Relaxed surfaces of Fe3Rh (Fm-3m)

Miller indices refer to the conventional cell with roughly a = 5.8 Å. A slab's termination, or an adsorbate's site, needn't be the most stable one. Unless it was free, the lattice is the bulk crystal's, which may come from another functional.

A (110) slab (15 Fe and 5 Rh atoms, net moment 49.3 μB), relaxed in r2SCAN:
20
Lattice="4.1449 0 0 0 5.8618 0 0 0 22.6298" pbc="T T F"
Fe 0 0 7.154
Fe 2.072 1.454 7.168
Rh 0 2.931 7.236
Fe 2.072 4.408 7.168
Rh 2.072 0 9.226
Fe 0 1.462 9.244
Fe 2.072 2.931 9.243
Fe 0 4.399 9.244
Fe 0 0 11.315
Fe 2.072 1.472 11.315
Rh 0 2.931 11.315
Fe 2.072 4.39 11.315
Rh 2.072 0 13.404
Fe 0 1.462 13.386
Fe 2.072 2.931 13.387
Fe 0 4.399 13.386
Rh 0 2.931 15.394
Fe 0 0 15.476
Fe 2.072 1.454 15.461
Fe 2.072 4.408 15.461

A (111) slab (12 Fe and 4 Rh atoms, net moment 39 μB), relaxed in r2SCAN with the first 6 atoms held:
16
Lattice="4.1449 0 0 -2.0725 3.5896 0 0 0 27.0312" pbc="T T F"
Fe 2.072 1.197 11.4
Rh 0 0 12.246
Fe 0 2.393 13.093
Fe 2.072 1.197 13.939
Fe 0 0 14.785
Rh 0 2.393 15.631
Fe 0 0 7.402
Fe 0 2.393 8.134
Rh 2.072 1.197 8.792
Fe 0 0 9.744
Fe 0 2.393 10.567
Fe 2.072 1.197 16.458
Fe 0 0 17.324
Fe 0 2.393 18.257
Rh 2.072 1.197 18.929
Fe 0 0 19.701

A (331) slab (48 Fe and 16 Rh atoms, net moment 157.9 μB), relaxed in r2SCAN:
64
Lattice="4.1449 0 0 0 18.0673 0 0 0 25.0983" pbc="T T F"
Fe 0 17.92 7.366
Fe 0 7.544 7.642
Fe 2.072 16.445 7.571
Rh 2.072 6.124 7.94
Rh 0 15.115 7.952
Fe 0 4.702 8.178
Fe 2.072 13.685 8.182
Fe 2.072 3.296 8.499
Fe 0 12.308 8.513
Fe 2.072 10.928 8.811
Fe 0 1.947 8.89
Rh 2.072 0.491 9.064
Rh 0 9.547 9.213
Fe 2.072 8.144 9.412
Fe 0 17.092 9.542
Fe 0 6.666 9.844
Fe 2.072 15.656 9.879
Fe 2.072 5.232 10.205
Fe 0 14.24 10.237
Rh 0 3.812 10.524
Rh 2.072 12.811 10.529
Fe 2.072 2.369 10.86
Fe 0 11.406 10.897
Fe 0 0.95 11.188
Fe 2.072 9.984 11.194
Fe 0 8.559 11.541
Fe 2.072 17.595 11.504
Rh 2.072 7.147 11.846
Rh 0 16.169 11.901
Fe 0 5.723 12.21
Fe 2.072 14.737 12.223
Fe 2.072 4.282 12.532
Fe 0 13.31 12.566
Fe 0 2.854 12.876
Fe 2.072 11.869 12.888
Rh 2.072 1.423 13.197
Rh 0 10.445 13.252
Fe 2.072 9.033 13.557
Fe 0 18.064 13.595
Fe 0 7.608 13.905
Fe 2.072 16.642 13.91
Fe 2.072 6.186 14.202
Fe 0 15.223 14.239
Rh 0 4.781 14.569
Rh 2.072 13.78 14.574
Fe 2.072 3.352 14.862
Fe 0 12.359 14.894
Fe 0 1.936 15.22
Fe 2.072 10.926 15.254
Fe 2.072 0.5 15.556
Fe 0 9.448 15.686
Rh 2.072 8.044 15.885
Rh 0 17.1 16.034
Fe 2.072 15.645 16.208
Fe 0 6.664 16.288
Fe 2.072 5.284 16.585
Fe 0 14.296 16.599
Fe 0 3.907 16.916
Fe 2.072 12.89 16.92
Rh 2.072 2.477 17.146
Rh 0 11.468 17.158
Fe 0 1.147 17.527
Fe 2.072 10.048 17.457
Fe 2.072 17.739 17.732

A (100) slab (12 Fe and 4 Rh atoms, net moment 40.2 μB), relaxed in r2SCAN with the first 8 atoms held:
16
Lattice="4.1449 0 0 0 4.1449 0 0 0 24.5981" pbc="T T F"
Rh 0 0 10.101
Fe 2.072 2.072 10.101
Fe 2.072 0 11.566
Fe 0 2.072 11.566
Fe 0 0 13.032
Rh 2.072 2.072 13.032
Fe 2.072 0 14.497
Fe 0 2.072 14.497
Fe 0 0 7.173
Rh 2.072 2.072 7.263
Fe 2.072 0 8.599
Fe 0 2.072 8.599
Rh 0 0 16.012
Fe 2.072 2.072 16.023
Fe 2.072 0 17.374
Fe 0 2.072 17.374

A (210) slab (48 Fe and 16 Rh atoms, net moment 159.4 μB), relaxed in r2SCAN:
64
Lattice="5.8618 0 0 0 13.1074 0 0 0 24.8259" pbc="T T F"
Fe 1.486 1.944 7.287
Fe 4.376 1.944 7.287
Fe 0 0.026 7.83
Rh 2.931 0.014 7.888
Rh 0 6.588 7.93
Fe 2.931 6.788 7.961
Fe 1.467 11.13 8.438
Fe 4.395 11.13 8.438
Fe 1.491 4.645 8.467
Fe 4.371 4.645 8.467
Fe 0 9.105 8.992
Rh 0 2.679 9.107
Fe 2.931 2.658 9.117
Rh 2.931 9.169 9.123
Fe 1.463 0.663 9.801
Fe 4.399 0.663 9.801
Fe 1.459 7.217 9.839
Fe 4.403 7.217 9.839
Rh 0 11.775 10.39
Fe 2.931 11.781 10.413
Fe 0 5.23 10.453
Rh 2.931 5.252 10.464
Fe 1.467 3.284 11.117
Fe 4.395 3.284 11.117
Fe 1.462 9.818 11.061
Fe 4.4 9.818 11.061
Fe 0 1.318 11.744
Rh 2.931 1.314 11.746
Rh 0 7.871 11.793
Fe 2.931 7.87 11.797
Fe 1.463 5.904 12.435
Fe 4.399 5.904 12.435
Fe 1.468 12.446 12.391
Fe 4.394 12.446 12.391
Fe 0 10.481 13.028
Rh 2.931 10.479 13.033
Rh 0 3.929 13.08
Fe 2.931 3.925 13.082
Fe 1.464 1.959 13.709
Fe 4.397 1.959 13.709
Fe 1.469 8.532 13.764
Fe 4.393 8.532 13.764
Fe 2.931 0.013 14.373
Fe 0 6.57 14.413
Rh 2.931 6.575 14.436
Rh 0 13.099 14.362
Fe 1.468 4.58 15.025
Fe 4.393 4.58 15.025
Fe 1.472 11.133 14.987
Fe 4.39 11.133 14.987
Fe 0 2.585 15.709
Rh 2.931 2.564 15.719
Rh 0 9.181 15.702
Fe 2.931 9.245 15.834
Fe 1.44 0.598 16.359
Fe 4.421 0.598 16.359
Fe 1.464 7.22 16.388
Fe 4.398 7.22 16.388
Rh 0 5.229 16.938
Fe 0 11.563 16.865
Rh 2.931 11.763 16.896
Fe 2.931 5.217 16.996
Fe 1.445 3.299 17.539
Fe 4.417 3.299 17.539

A (211) slab (27 Fe and 9 Rh atoms, net moment 89.1 μB), relaxed in r2SCAN:
36
Lattice="4.1449 0 0 0 10.1529 0 0 0 23.9123" pbc="T T F"
Fe 2.072 0.982 7.217
Fe 2.072 6.025 7.249
Fe 2.072 3.485 7.285
Rh 2.072 8.576 7.301
Fe 0 2.49 8.308
Rh 0 5.047 8.32
Fe 0 7.591 8.3
Fe 0 10.149 8.317
Fe 2.072 6.765 9.538
Rh 2.072 1.695 9.573
Fe 2.072 4.228 9.58
Fe 2.072 9.327 9.587
Fe 0 5.912 10.734
Rh 0 8.454 10.741
Fe 0 0.849 10.768
Fe 0 3.376 10.761
Fe 2.072 7.608 11.941
Fe 2.072 0 11.956
Fe 2.072 2.545 11.971
Rh 2.072 5.076 11.956
Fe 0 9.304 13.144
Rh 0 1.699 13.171
Fe 0 4.241 13.179
Fe 0 6.777 13.151
Fe 2.072 0.825 14.325
Fe 2.072 5.925 14.332
Rh 2.072 8.458 14.34
Fe 2.072 3.388 14.374
Fe 0 0.004 15.595
Fe 0 2.562 15.613
Rh 0 5.106 15.592
Fe 0 7.663 15.604
Rh 2.072 1.577 16.611
Fe 2.072 6.668 16.628
Fe 2.072 4.128 16.664
Fe 2.072 9.17 16.695
